Relaxed structures: K3NbO2SeS

The Se and S atoms of K3NbO2SeS were arranged in different patterns on the sites that they share. All patterns used one cell of 16 atoms with 4 of these sites, and the atoms and the lattice relaxed.

K3NbO2SeS (Cmc21), relaxed in PBEsol (VASP):
{"group": "Cmc2_1", "cell": {"a": 9.323, "b": 10.428, "c": 9.143}, "sites": [["K", "4a", 0, 0.2485, 0.9954], ["K", "8b", 0.2441, 0.0077, 0.7384], ["Nb", "4a", 0, 0.2427, 0.3704], ["O", "8b", 0.1525, 0.2442, 0.2501], ["S", "4a", 0, 0.0475, 0.4957], ["Se", "4a", 0, 0.4461, 0.508]]}

K3NbO2SeS (Cmc21), relaxed in r2SCAN (VASP):
{"group": "Cmc2_1", "cell": {"a": 9.397, "b": 10.508, "c": 9.149}, "sites": [["K", "4a", 0, 0.249, 0.9913], ["K", "8b", 0.2441, 0.0079, 0.7393], ["Nb", "4a", 0, 0.2425, 0.3702], ["O", "8b", 0.1515, 0.2441, 0.2502], ["S", "4a", 0, 0.0484, 0.4966], ["Se", "4a", 0, 0.4446, 0.5093]]}

K3NbO2SeS (Cmm2), unstable to distortion according to a learned potential, relaxed in PBEsol (VASP):
{"group": "Cmm2", "cell": {"a": 9.286, "b": 10.445, "c": 9.165}, "sites": [["K", "2a", 0, 0, 0.9882], ["K", "2b", 0, 0.5, 0.504], ["K", "4c", 0.25, 0.25, 0.2301], ["K", "4c", 0.25, 0.25, 0.7469], ["Nb", "2a", 0, 0, 0.3621], ["Nb", "2b", 0, 0.5, 0.8785], ["O", "4d", 0.1527, 0, 0.2419], ["O", "4d", 0.1534, 0.5, 0.7585], ["S", "4e", 0, 0.3028, 0.001], ["Se", "4e", 0, 0.2008, 0.5016]]}

K3NbO2SeS (Cmm2), unstable to distortion according to a learned potential, relaxed in r2SCAN (VASP):
{"group": "Cmm2", "cell": {"a": 9.357, "b": 10.526, "c": 9.173}, "sites": [["K", "2a", 0, 0, 0.984], ["K", "2b", 0, 0.5, 0.5002], ["K", "4c", 0.25, 0.25, 0.231], ["K", "4c", 0.25, 0.25, 0.7477], ["Nb", "2a", 0, 0, 0.362], ["Nb", "2b", 0, 0.5, 0.8783], ["O", "4d", 0.1517, 0, 0.2421], ["O", "4d", 0.1525, 0.5, 0.7587], ["S", "4e", 0, 0.304, 0.0021], ["Se", "4e", 0, 0.1996, 0.5025]]}
